Relaxed point defects in PZn2N3 (Cmc21)

Each is one defect in a periodic cell, named by the atoms that it adds and removes. Nearby atoms may have rearranged, and its site needn't be the most stable one. Unless it was free, the lattice is the bulk crystal's, which may come from another functional.

One N vacancy (N47P16Zn32, charge -3), loosely relaxed in r2SCAN:
95
Lattice="9.3288 -5.4476 0 -9.3288 -5.4476 0 0 -5.4476 -9.8628" pbc="T T T"
Zn -3.033 -14.471 -9.798
Zn 3.107 -14.501 -9.844
Zn 1.461 -11.847 -9.838
Zn -7.766 -11.736 -9.838
Zn 7.809 -11.728 -9.801
Zn 3.127 -9.057 -9.834
Zn -3.113 -9.049 -9.85
P 0.185 -14.582 -9.592
N 4.653 -11.558 -8.201
N -4.681 -11.547 -8.215
N -0.016 -8.866 -8.213
N -1.441 -11.875 -7.86
N -3.377 -9.23 -7.864
N 1.37 -6.623 -7.864
N 1.251 -12.064 -7.848
N -6.081 -9.289 -7.839
N 3.31 -9.285 -7.842
N 6.029 -9.263 -7.816
N -1.356 -6.575 -7.826
P -0.191 -12.91 -7.532
Zn -8.085 -10.021 -7.493
P -4.713 -10.028 -7.454
P 0.002 -7.352 -7.464
Zn -3.127 -12.755 -7.372
Zn 3.018 -12.803 -7.376
Zn 1.496 -10.135 -7.393
Zn -1.572 -10.003 -7.38
P 4.678 -10.043 -7.445
Zn 8.051 -9.924 -7.395
Zn -3.145 -7.305 -7.39
Zn 3.136 -7.339 -7.396
N 0.005 -7.535 -5.763
N 4.664 -10.257 -5.736
N -4.672 -10.244 -5.736
N -0.045 -12.884 -5.576
N -1.359 -9.801 -5.386
N 1.338 -9.822 -5.395
N -6.021 -7.094 -5.382
N -3.339 -7.11 -5.395
N 3.327 -7.094 -5.403
N 6.007 -7.086 -5.363
N 1.322 -4.314 -5.391
N -1.352 -4.339 -5.326
P -0.005 -9.027 -4.985
P -4.674 -6.319 -4.982
Zn -1.536 -6.289 -5.008
Zn 1.529 -6.26 -5.017
P 4.662 -6.308 -4.975
Zn 1.495 -11.777 -4.929
Zn -1.531 -11.735 -4.869
Zn -6.232 -9.038 -4.93
Zn -3.126 -9.037 -4.893
Zn 3.115 -9.034 -4.943
Zn 6.207 -9.028 -4.925
P -0.016 -3.516 -4.938
N 0.005 -8.768 -3.313
N -4.658 -6.083 -3.279
N 4.668 -6.08 -3.267
N 0.002 -3.355 -3.21
N 1.368 -6.471 -3.055
N 3.34 -9.222 -2.957
N -1.356 -6.482 -3.044
N -3.284 -9.244 -2.895
N -7.971 -6.513 -2.907
N 8.001 -6.464 -2.851
N -3.317 -3.772 -2.916
N 3.347 -3.779 -2.921
P 0.01 -7.221 -2.56
Zn 1.519 -9.99 -2.51
Zn -3.08 -7.288 -2.459
Zn 3.087 -7.291 -2.458
P -4.66 -4.563 -2.524
Zn -1.529 -4.583 -2.472
Zn 1.547 -4.58 -2.453
P 4.687 -4.567 -2.499
P 0.013 -1.835 -2.473
Zn -6.202 -7.293 -2.448
Zn 6.224 -7.282 -2.439
Zn -1.446 -9.948 -2.319
N 0.013 -7.384 -0.96
N -4.652 -4.813 -0.824
N 4.682 -4.803 -0.799
N 0.016 -2.083 -0.778
N 1.427 -9.868 -0.592
N -5.987 -7.126 -0.459
N -3.306 -7.104 -0.469
N 3.324 -7.102 -0.466
N -1.344 -4.379 -0.477
N 1.356 -4.393 -0.454
N 6.018 -7.101 -0.443
N -1.268 -9.808 -0.331
P -4.65 -6.33 -0.058
P 0.004 -3.613 -0.053
Zn -1.456 -6.374 -0.01
P 4.665 -6.324 -0.044

One N vacancy (N47P16Zn32, charge -1), relaxed in r2SCAN:
95
Lattice="9.3288 -5.4476 0 -9.3288 -5.4476 0 0 -5.4476 -9.8628" pbc="T T T"
Zn -1.47 -11.846 -9.798
Zn 1.469 -11.849 -9.793
Zn -3.126 -9.057 -9.846
Zn 3.128 -9.057 -9.843
N -4.665 -11.536 -8.211
N 4.658 -11.538 -8.208
N -0.006 -8.777 -8.2
N -6.034 -9.242 -7.869
N 6.028 -9.241 -7.867
N -1.337 -6.435 -7.852
N 1.339 -6.448 -7.862
N 1.301 -12.072 -7.794
N -1.33 -12.045 -7.796
N -3.329 -9.238 -7.849
N 3.321 -9.243 -7.844
P -4.683 -10.02 -7.454
P 4.679 -10.021 -7.453
P -0.002 -7.256 -7.462
Zn 3.114 -12.755 -7.375
Zn -3.131 -12.75 -7.375
Zn -1.531 -10.081 -7.4
Zn 1.523 -10.099 -7.402
Zn -7.877 -9.924 -7.392
Zn 7.891 -9.889 -7.385
Zn -3.107 -7.283 -7.406
Zn 3.105 -7.29 -7.406
P -0.027 -12.924 -7.252
N 0.001 -7.5 -5.768
N -4.681 -10.237 -5.746
N 4.68 -10.239 -5.745
N -0.008 -12.864 -5.509
N -1.351 -9.804 -5.412
N 1.347 -9.807 -5.414
N -5.996 -7.089 -5.381
N -3.309 -7.083 -5.407
N 3.304 -7.08 -5.409
N 5.991 -7.088 -5.378
N -1.337 -4.325 -5.363
N 1.329 -4.319 -5.376
P -0.001 -9.019 -5.015
Zn 3.132 -9.019 -4.95
P -4.651 -6.306 -4.985
P 4.647 -6.304 -4.984
Zn -1.568 -11.729 -4.873
Zn 1.559 -11.737 -4.884
Zn -6.21 -9.02 -4.901
Zn -3.134 -9.02 -4.944
Zn 6.205 -9.02 -4.901
Zn -1.533 -6.275 -4.946
Zn 1.53 -6.271 -4.946
P -0.005 -3.54 -4.897
N 0 -8.797 -3.33
N -4.655 -6.089 -3.279
N 4.652 -6.089 -3.278
N 0 -3.399 -3.198
N -3.34 -9.232 -2.954
N 3.344 -9.229 -2.96
N -1.348 -6.507 -2.969
N 1.348 -6.504 -2.971
N -7.979 -6.541 -2.899
N 7.98 -6.536 -2.891
N -3.305 -3.794 -2.908
N 3.306 -3.796 -2.909
P 0.001 -7.291 -2.552
Zn -1.536 -10.021 -2.516
Zn 1.541 -10.026 -2.541
Zn -3.106 -7.304 -2.451
Zn 3.105 -7.304 -2.451
P -4.658 -4.575 -2.521
P 4.658 -4.576 -2.519
P 0.001 -1.863 -2.482
Zn -6.198 -7.303 -2.441
Zn 6.198 -7.302 -2.437
Zn -1.539 -4.603 -2.406
Zn 1.539 -4.603 -2.401
N 0.005 -7.542 -0.893
N -4.666 -4.811 -0.819
N 4.668 -4.81 -0.816
N 0.002 -2.096 -0.786
N -1.356 -9.861 -0.577
N 1.374 -9.871 -0.606
N -3.3 -7.101 -0.455
N 3.3 -7.102 -0.455
N -5.993 -7.122 -0.448
N 5.995 -7.118 -0.443
N -1.341 -4.414 -0.41
N 1.341 -4.415 -0.404
P -4.65 -6.326 -0.054
P 4.65 -6.325 -0.051
Zn -3.08 -9.054 -0.009
P 0.021 -9.097 -0.048
Zn 3.085 -9.057 -0.013
Zn -7.779 -6.294 -0.01
Zn 7.782 -6.29 -0.001
P -0.001 -3.603 -0.025

One N vacancy (N47P16Zn32, charge -2, atomic moments summing to 0.6 μB), loosely relaxed in r2SCAN:
95
Lattice="9.3288 -5.4476 0 -9.3288 -5.4476 0 0 -5.4476 -9.8628" pbc="T T T"
Zn -3.076 -14.496 -9.843
Zn 3.079 -14.497 -9.846
Zn -1.469 -11.835 -9.806
Zn 1.469 -11.836 -9.804
Zn -7.791 -11.718 -9.844
Zn 7.791 -11.715 -9.84
Zn -3.123 -9.052 -9.843
Zn 3.124 -9.051 -9.841
N -4.671 -11.549 -8.208
N 4.663 -11.549 -8.207
N -0.004 -8.837 -8.205
N -3.36 -9.249 -7.853
N 3.354 -9.248 -7.85
N -1.359 -6.543 -7.855
N 1.354 -6.545 -7.859
N -1.343 -12.004 -7.808
N 1.33 -12.01 -7.807
N -6.077 -9.274 -7.843
N 6.072 -9.275 -7.842
P -4.711 -10.032 -7.451
P -0.003 -7.316 -7.469
Zn -3.107 -12.771 -7.372
Zn 3.096 -12.773 -7.371
Zn -1.547 -10.071 -7.395
Zn 1.543 -10.075 -7.395
Zn -8.032 -9.953 -7.421
P 4.706 -10.033 -7.45
Zn 8.029 -9.944 -7.415
Zn -3.128 -7.31 -7.398
Zn 3.123 -7.309 -7.398
P -0.01 -12.892 -7.324
N 0 -7.519 -5.768
N -4.682 -10.244 -5.739
N 4.681 -10.245 -5.738
N -0.004 -12.864 -5.529
N -1.352 -9.806 -5.403
N 1.35 -9.807 -5.402
N -6 -7.089 -5.373
N -3.316 -7.092 -5.4
N 3.313 -7.09 -5.401
N 5.997 -7.089 -5.372
N 1.336 -4.321 -5.352
N -1.339 -4.323 -5.347
P -0.001 -9.024 -5.006
P -4.654 -6.31 -4.98
Zn -1.53 -6.274 -4.98
Zn 1.528 -6.272 -4.98
P 4.652 -6.309 -4.979
Zn -1.549 -11.738 -4.883
Zn 1.545 -11.74 -4.888
Zn -6.216 -9.025 -4.911
Zn -3.134 -9.028 -4.938
Zn 3.133 -9.027 -4.94
Zn 6.213 -9.025 -4.911
P -0.001 -3.533 -4.906
N -0.001 -8.79 -3.328
N -4.657 -6.085 -3.274
N 4.655 -6.085 -3.273
N -0.001 -3.374 -3.198
N -1.355 -6.496 -3
N 1.354 -6.494 -3.001
N -3.334 -9.23 -2.947
N 3.334 -9.228 -2.949
N -7.982 -6.52 -2.891
N 7.981 -6.517 -2.887
N -3.315 -3.786 -2.909
N 3.315 -3.786 -2.91
P 0 -7.269 -2.575
Zn -1.524 -10.004 -2.49
Zn 1.525 -10.007 -2.503
Zn -3.1 -7.299 -2.451
Zn 3.098 -7.298 -2.451
P -4.663 -4.57 -2.515
P 4.662 -4.57 -2.514
P -0.001 -1.849 -2.474
Zn -6.205 -7.296 -2.44
Zn 6.203 -7.296 -2.438
Zn -1.538 -4.592 -2.434
Zn 1.538 -4.592 -2.431
N 0.002 -7.488 -0.929
N -4.668 -4.808 -0.813
N 4.668 -4.807 -0.812
N 0.001 -2.091 -0.78
N -1.358 -9.835 -0.554
N 1.366 -9.84 -0.569
N -6.003 -7.112 -0.451
N -3.308 -7.101 -0.457
N 3.308 -7.101 -0.457
N 6.004 -7.111 -0.448
N -1.346 -4.406 -0.438
N 1.346 -4.406 -0.435
P -4.657 -6.326 -0.051
P 4.657 -6.326 -0.05
P 0.011 -9.037 -0.01
P 0 -3.611 -0.038

One Zn vacancy (N48P16Zn31, charge -2), loosely relaxed in r2SCAN:
95
Lattice="9.3288 -5.4476 0 -9.3288 -5.4476 0 0 -5.4476 -9.8628" pbc="T T T"
Zn -1.547 -11.76 -9.852
Zn 7.788 -11.752 -9.856
Zn -3.229 -9.03 -9.855
Zn 3.127 -9.041 -9.861
Zn 1.54 -11.809 -9.843
Zn -7.742 -11.714 -9.834
Zn 6.178 -9.036 -9.826
N -0.028 -14.256 -8.205
N -4.661 -11.533 -8.218
N 4.683 -11.514 -8.205
N -0.001 -8.811 -8.206
N -3.316 -9.233 -7.854
N 3.32 -9.235 -7.856
N -1.338 -6.51 -7.853
N -1.354 -11.956 -7.847
N 1.327 -11.959 -7.844
N -6.005 -9.242 -7.765
N 6.005 -9.223 -7.825
N 1.354 -6.524 -7.842
Zn 3.131 -12.785 -7.499
Zn -7.76 -9.998 -7.474
P -4.682 -10.006 -7.455
P -0.012 -12.751 -7.445
Zn -3.143 -12.726 -7.385
Zn -1.549 -10.017 -7.394
Zn 1.539 -10.026 -7.39
P 4.664 -10.021 -7.437
Zn 7.794 -10.016 -7.386
Zn -3.136 -7.299 -7.405
P 0.006 -7.297 -7.446
Zn 3.146 -7.288 -7.387
N -0.001 -12.979 -5.736
N -4.622 -10.272 -5.718
N 4.664 -10.25 -5.738
N 0.002 -7.531 -5.739
N -1.334 -9.831 -5.393
N 1.356 -9.822 -5.392
N -6.009 -7.096 -5.423
N -3.314 -7.103 -5.404
N 3.335 -7.105 -5.388
N 6.021 -7.116 -5.378
N -1.344 -4.385 -5.385
N 1.341 -4.392 -5.406
Zn -6.189 -9.048 -4.983
P 0.008 -9.047 -4.977
P -4.667 -6.325 -4.995
P 4.681 -6.321 -4.962
P 0.008 -3.605 -4.986
Zn -1.533 -11.767 -4.914
Zn 1.554 -11.764 -4.924
Zn -3.126 -9.047 -4.934
Zn 3.135 -9.037 -4.895
Zn 6.201 -9.048 -4.918
Zn -1.538 -6.321 -4.917
Zn 1.557 -6.317 -4.914
N -0.002 -8.82 -3.279
N -4.65 -6.107 -3.295
N 4.673 -6.096 -3.262
N 0.008 -3.372 -3.277
N 3.324 -3.798 -2.952
N 3.339 -9.266 -2.929
N -3.31 -9.235 -2.946
N -7.975 -6.518 -2.931
N -1.341 -6.513 -2.926
N 1.355 -6.541 -2.921
N 7.992 -6.517 -2.921
N -3.312 -3.789 -2.941
Zn -6.193 -7.309 -2.465
P 0 -7.31 -2.511
P -4.645 -4.595 -2.493
P 4.674 -4.572 -2.521
P 0.011 -1.853 -2.513
Zn -1.536 -10.024 -2.434
Zn 1.592 -10.024 -2.358
Zn -3.125 -7.306 -2.436
Zn 6.198 -7.307 -2.439
Zn -1.545 -4.574 -2.439
Zn 1.558 -4.603 -2.448
Zn 3.116 -7.391 -2.32
N -4.554 -4.861 -0.867
N -0.023 -7.534 -0.815
N 4.697 -4.759 -0.819
N 0.004 -2.08 -0.813
N -5.999 -7.102 -0.472
N 6.005 -7.081 -0.456
N 1.334 -4.384 -0.455
N 1.271 -9.87 -0.449
N -1.408 -9.807 -0.442
N -3.314 -7.132 -0.438
N 3.305 -7.015 -0.428
N -1.364 -4.363 -0.445
P -0.013 -9.072 -0.062
P -4.653 -6.296 -0.073
P 4.641 -6.299 -0.06
P -0.008 -3.591 -0.055

One P vacancy (N48P15Zn32, charge -5), relaxed in r2SCAN:
95
Lattice="9.3288 -5.4476 0 -9.3288 -5.4476 0 0 -5.4476 -9.8628" pbc="T T T"
Zn -1.427 -11.917 -9.805
Zn 1.428 -11.916 -9.805
Zn -3.108 -9.11 -9.832
Zn 3.109 -9.11 -9.832
N -4.659 -11.529 -8.215
N 4.659 -11.529 -8.215
N 0 -8.859 -8.198
Zn -7.881 -9.942 -8.131
Zn 7.881 -9.942 -8.134
N -1.351 -6.569 -7.851
N 1.351 -6.57 -7.85
N -0.001 -14.232 -7.816
N -1.331 -11.936 -7.778
N 1.332 -11.936 -7.778
N -3.282 -9.254 -7.832
N 3.282 -9.254 -7.831
N -5.948 -9.192 -7.826
N 5.949 -9.192 -7.828
P -0.001 -7.322 -7.457
Zn -3.074 -12.753 -7.355
Zn 3.074 -12.753 -7.356
P -4.651 -10.009 -7.443
P 4.651 -10.009 -7.443
Zn -3.13 -7.292 -7.404
Zn 3.13 -7.291 -7.404
P 0 -12.784 -7.32
Zn -1.511 -10.035 -7.346
Zn 1.512 -10.036 -7.346
N 0.001 -7.537 -5.752
N -4.646 -10.247 -5.732
N 4.65 -10.247 -5.732
N 0.001 -12.856 -5.568
N -1.342 -9.801 -5.354
N 1.344 -9.801 -5.354
N -6.026 -7.077 -5.355
N -3.342 -7.101 -5.412
N 3.344 -7.1 -5.413
N 6.027 -7.079 -5.354
N -1.342 -4.326 -5.341
N 1.346 -4.328 -5.341
Zn -1.523 -6.243 -5.052
Zn 1.525 -6.244 -5.052
Zn -6.243 -9.038 -4.96
Zn 6.246 -9.039 -4.959
P -4.67 -6.31 -4.978
P 4.673 -6.31 -4.978
P 0.002 -3.571 -4.978
Zn -3.11 -9.02 -4.877
P 0.001 -9.013 -4.926
Zn 3.111 -9.02 -4.877
Zn -1.524 -11.723 -4.826
Zn 1.525 -11.723 -4.826
N 0 -8.77 -3.258
N -4.65 -6.084 -3.281
N 4.651 -6.085 -3.28
N -0.001 -3.353 -3.21
N -1.362 -6.481 -3.081
N 1.363 -6.482 -3.08
N -3.326 -9.238 -2.908
N 3.327 -9.238 -2.908
N -7.988 -6.491 -2.851
N 7.988 -6.49 -2.85
N -3.317 -3.777 -2.939
N 3.319 -3.776 -2.939
P 0 -7.19 -2.509
P -4.651 -4.569 -2.519
Zn -1.525 -4.595 -2.471
Zn 1.526 -4.595 -2.472
P 4.652 -4.569 -2.519
P 0 -1.858 -2.476
Zn -6.205 -7.291 -2.449
Zn -3.048 -7.296 -2.446
Zn 3.049 -7.296 -2.446
Zn 6.206 -7.291 -2.448
Zn -1.438 -9.943 -2.183
Zn 1.44 -9.945 -2.183
N 0.001 -7.282 -0.951
N -4.584 -4.85 -0.84
N 4.586 -4.85 -0.84
N 0.001 -2.132 -0.781
N -5.912 -7.212 -0.462
N 5.913 -7.213 -0.461
N -3.268 -7.1 -0.448
N 3.269 -7.1 -0.448
N -1.347 -4.419 -0.447
N 1.349 -4.419 -0.447
N -1.608 -10.015 -0.307
N 1.607 -10.014 -0.306
P -4.624 -6.346 -0.064
P 4.625 -6.346 -0.063
Zn -3.183 -9.034 -0.034
Zn 3.183 -9.034 -0.033
P 0.002 -3.649 -0.046
Zn -1.586 -0.986 -0.045
Zn 1.588 -0.984 -0.044

One P vacancy (N48P15Zn32, charge -4, atomic moments summing to 0.7 μB), loosely relaxed in r2SCAN:
95
Lattice="9.3288 -5.4476 0 -9.3288 -5.4476 0 0 -5.4476 -9.8628" pbc="T T T"
Zn -1.528 -6.348 -9.853
Zn 1.527 -6.347 -9.851
Zn -3.015 -14.454 -9.823
Zn 3.016 -14.455 -9.823
Zn -1.439 -11.901 -9.828
Zn 1.44 -11.901 -9.827
Zn -3.13 -9.088 -9.848
Zn 3.131 -9.087 -9.849
N -4.665 -11.533 -8.209
N 4.665 -11.533 -8.209
N 0 -8.836 -8.21
N 0.001 -14.253 -7.95
N -1.334 -11.953 -7.803
N 1.336 -11.953 -7.803
N -3.301 -9.254 -7.844
N 3.302 -9.254 -7.843
N -5.979 -9.215 -7.817
N 5.98 -9.215 -7.818
N -1.35 -6.551 -7.835
N 1.351 -6.551 -7.835
Zn -7.859 -9.975 -7.583
Zn 7.86 -9.974 -7.589
P 0 -7.322 -7.45
P 0 -12.81 -7.38
Zn -3.091 -12.741 -7.371
Zn 3.092 -12.741 -7.371
P -4.658 -10.019 -7.442
Zn -1.515 -10.045 -7.382
Zn 1.516 -10.045 -7.382
P 4.658 -10.018 -7.442
Zn -3.136 -7.306 -7.407
Zn 3.136 -7.306 -7.407
N 0.001 -7.534 -5.759
N -4.651 -10.251 -5.733
N 4.654 -10.25 -5.733
N 0.001 -12.895 -5.615
N -1.342 -9.806 -5.387
N 1.344 -9.806 -5.387
N -6.021 -7.091 -5.368
N -3.342 -7.101 -5.415
N 3.343 -7.1 -5.415
N 6.023 -7.091 -5.368
N -1.343 -4.345 -5.409
N 1.346 -4.346 -5.408
P 0.001 -9.019 -4.956
P -4.672 -6.315 -4.976
Zn -1.535 -6.277 -5.015
Zn 1.537 -6.278 -5.014
P 4.675 -6.315 -4.976
P 0.001 -3.572 -4.981
Zn -1.522 -11.736 -4.875
Zn 1.524 -11.737 -4.876
Zn -6.229 -9.04 -4.925
Zn -3.112 -9.026 -4.901
Zn 3.114 -9.026 -4.901
Zn 6.231 -9.041 -4.925
N 0 -8.765 -3.295
N -4.661 -6.087 -3.278
N 4.661 -6.087 -3.278
N 0 -3.386 -3.25
N -1.367 -6.482 -3.071
N 1.368 -6.482 -3.07
N -3.325 -9.233 -2.934
N 3.326 -9.232 -2.934
N -7.988 -6.52 -2.904
N 7.989 -6.519 -2.904
N -3.32 -3.785 -2.923
N 3.321 -3.785 -2.923
P 0 -7.193 -2.51
P -4.669 -4.569 -2.512
P 4.669 -4.569 -2.512
P 0 -1.866 -2.505
Zn -6.216 -7.291 -2.434
Zn -3.063 -7.303 -2.44
Zn 3.065 -7.302 -2.439
Zn 6.217 -7.292 -2.434
Zn -1.536 -4.608 -2.442
Zn 1.538 -4.608 -2.441
Zn -1.449 -9.961 -2.326
Zn 1.448 -9.962 -2.329
N 0.001 -7.27 -0.954
N -4.641 -4.826 -0.825
N 4.642 -4.826 -0.825
N 0.001 -2.126 -0.81
N -1.493 -9.985 -0.445
N 1.494 -9.984 -0.448
N -5.97 -7.162 -0.443
N 5.97 -7.164 -0.443
N -3.297 -7.095 -0.45
N 3.298 -7.095 -0.449
N -1.353 -4.405 -0.442
N 1.354 -4.405 -0.442
P -4.651 -6.331 -0.062
P 4.652 -6.331 -0.062
P 0.001 -3.631 -0.06

One interstitial N atom (N49P16Zn32, charge +1, atomic moments summing to 1.5 μB), loosely relaxed in r2SCAN:
97
Lattice="9.3288 -5.4476 0 -9.3288 -5.4476 0 0 -5.4476 -9.8628" pbc="T T T"
Zn 3.134 -14.491 -9.852
Zn -7.819 -11.753 -9.859
Zn 1.576 -11.772 -9.859
Zn 7.792 -11.759 -9.844
N -1.936 -12.221 -8.311
N 0.01 -14.207 -8.177
N -4.733 -11.553 -8.249
N 4.682 -11.575 -8.223
N 0.016 -8.8 -8.211
N -5.995 -9.26 -7.86
N -3.323 -9.255 -7.875
N 3.336 -9.258 -7.873
N 6.002 -9.306 -7.874
N 1.339 -6.505 -7.86
N 1.541 -11.99 -7.836
N -1.339 -6.508 -7.845
N -0.976 -11.737 -7.623
P -4.66 -10.055 -7.461
P 4.658 -10.077 -7.457
Zn 3.269 -12.799 -7.359
Zn -7.748 -10.057 -7.362
Zn 1.566 -10.021 -7.387
Zn 7.796 -10.013 -7.367
Zn -3.113 -7.301 -7.387
P 0.005 -7.289 -7.44
Zn 3.072 -7.33 -7.396
Zn -3.495 -12.888 -7.331
P 0.289 -12.805 -7.34
Zn -1.53 -9.811 -7.337
N -4.65 -10.273 -5.757
N 4.671 -10.272 -5.753
N 0.118 -13.01 -5.698
N 0.015 -7.525 -5.736
N -1.338 -9.816 -5.365
N 1.35 -9.833 -5.398
N -5.981 -7.13 -5.374
N -3.296 -7.112 -5.385
N 3.344 -7.128 -5.408
N 6.029 -7.112 -5.402
N -1.317 -4.373 -5.378
N 1.379 -4.421 -5.373
P 0.016 -9.04 -4.972
P -4.646 -6.328 -4.981
P 4.674 -6.328 -4.982
P 0.048 -3.634 -4.951
Zn -1.521 -11.759 -4.93
Zn 1.609 -11.738 -4.868
Zn -6.181 -9.061 -4.909
Zn -3.131 -9.055 -4.919
Zn 3.139 -9.057 -4.924
Zn 6.219 -9.054 -4.914
Zn -1.521 -6.318 -4.912
Zn 1.569 -6.346 -4.913
N 0.018 -8.823 -3.271
N -4.661 -6.096 -3.291
N 4.673 -6.115 -3.287
N 0.033 -3.382 -3.263
N -3.3 -9.283 -2.939
N 3.322 -9.256 -2.938
N -7.973 -6.515 -2.905
N -1.332 -6.521 -2.895
N 1.366 -6.523 -2.927
N 8.003 -6.531 -2.939
N -3.32 -3.796 -2.931
N 3.339 -3.809 -2.922
Zn -6.199 -7.325 -2.461
Zn -3.157 -7.345 -2.548
P 0.03 -7.312 -2.523
Zn 3.144 -7.325 -2.468
Zn 6.221 -7.309 -2.458
P -4.663 -4.588 -2.527
P 4.678 -4.603 -2.52
Zn -1.526 -4.542 -2.493
P 0.016 -1.861 -2.509
Zn -1.523 -10.043 -2.44
Zn 1.552 -10.031 -2.427
Zn 1.568 -4.598 -2.434
N 0.017 -7.511 -0.808
N -4.68 -4.811 -0.828
N 4.671 -4.823 -0.821
N -0.001 -2.087 -0.809
N -3.435 -7.16 -0.584
N -6.073 -7.109 -0.471
N 3.338 -7.124 -0.481
N 6.026 -7.113 -0.468
N -1.35 -4.378 -0.468
N -1.337 -9.811 -0.432
N 1.341 -9.808 -0.435
Zn -1.644 -6.32 -0.384
N 1.341 -4.396 -0.444
P -4.718 -6.334 -0.101
P 4.677 -6.336 -0.07
P -0.001 -3.602 -0.057
Zn -3.135 -9.039 -0.001
P 0.003 -9.018 -0.041
Zn -3.135 -3.602 -0.005
Zn 3.13 -3.602 -0.005

One interstitial N atom (N49P16Zn32, charge +3), loosely relaxed in r2SCAN:
97
Lattice="9.3288 -5.4476 0 -9.3288 -5.4476 0 0 -5.4476 -9.8628" pbc="T T T"
Zn 7.768 -11.775 -9.854
Zn 1.487 -6.33 -9.851
Zn 3.129 -14.488 -9.839
N -1.499 -12.859 -8.385
N -0.47 -13.868 -8.249
N -4.653 -11.558 -8.227
N 4.671 -11.578 -8.215
N -0.015 -8.84 -8.189
N -5.99 -9.276 -7.856
N 3.332 -9.267 -7.881
N 5.991 -9.322 -7.881
N -3.329 -9.236 -7.872
N 1.344 -6.569 -7.861
N -1.336 -6.524 -7.861
N 1.552 -11.99 -7.819
N -1.068 -11.857 -7.665
Zn -3.47 -12.905 -7.355
P -4.639 -10.052 -7.443
P 4.64 -10.087 -7.444
Zn 1.577 -9.965 -7.366
Zn -1.58 -9.894 -7.373
Zn 3.101 -7.364 -7.395
Zn -3.116 -7.305 -7.38
P -0.009 -7.322 -7.428
Zn 3.306 -12.816 -7.336
Zn 7.709 -10.113 -7.303
P 0.332 -12.683 -7.186
Zn -7.558 -10.246 -7.247
N -4.652 -10.269 -5.75
N 4.658 -10.269 -5.742
N -0.006 -7.538 -5.731
N 0.119 -12.972 -5.628
N -1.341 -9.846 -5.395
N 1.35 -9.836 -5.391
N -5.993 -7.125 -5.362
N -3.306 -7.105 -5.382
N 3.333 -7.123 -5.415
N 6.022 -7.116 -5.425
N -1.326 -4.353 -5.37
N 1.368 -4.403 -5.377
P 0.004 -9.058 -4.977
P -4.653 -6.324 -4.965
P 4.668 -6.328 -4.986
Zn -1.582 -11.741 -4.867
Zn -6.174 -9.049 -4.876
Zn -3.128 -9.049 -4.924
Zn 3.134 -9.047 -4.894
Zn 6.192 -9.049 -4.894
Zn 1.559 -6.363 -4.898
Zn -1.539 -6.318 -4.905
P 0.036 -3.637 -4.921
Zn 1.653 -11.695 -4.775
N -0.003 -8.829 -3.277
N -4.68 -6.097 -3.274
N 4.662 -6.118 -3.294
N 0.031 -3.39 -3.247
N -3.327 -9.277 -2.944
N 3.291 -9.257 -2.903
N -1.357 -6.511 -2.902
N 1.352 -6.521 -2.936
N 7.981 -6.549 -2.915
N -3.343 -3.796 -2.924
N 3.315 -3.81 -2.908
N -7.987 -6.502 -2.839
P 0.008 -7.303 -2.562
Zn -1.565 -10.058 -2.485
Zn -3.184 -7.346 -2.542
Zn 3.135 -7.317 -2.464
P -4.682 -4.589 -2.509
P 4.658 -4.606 -2.523
Zn -1.548 -4.534 -2.489
P -0.001 -1.868 -2.484
Zn 1.53 -10.016 -2.389
Zn -6.206 -7.329 -2.428
Zn 6.19 -7.317 -2.444
Zn 1.555 -4.602 -2.417
N -0.008 -7.51 -0.855
N -4.69 -4.81 -0.809
N 4.642 -4.833 -0.822
N -0.026 -2.109 -0.791
N -1.403 -9.82 -0.48
N -3.412 -7.149 -0.543
N 3.314 -7.13 -0.467
N 6.004 -7.115 -0.464
N -6.065 -7.104 -0.437
Zn -1.654 -6.321 -0.446
N -1.374 -4.401 -0.444
N 1.321 -4.414 -0.425
N 1.284 -9.786 -0.281
P -0.088 -9.015 -0.149
P -4.711 -6.325 -0.08
P 4.657 -6.342 -0.066
Zn 1.568 -6.332 -0.016
Zn -3.152 -3.592 -0.005
P -0.021 -3.624 -0.038
Zn 3.108 -3.609 -0.011
Zn 6.121 -3.62 -0.025
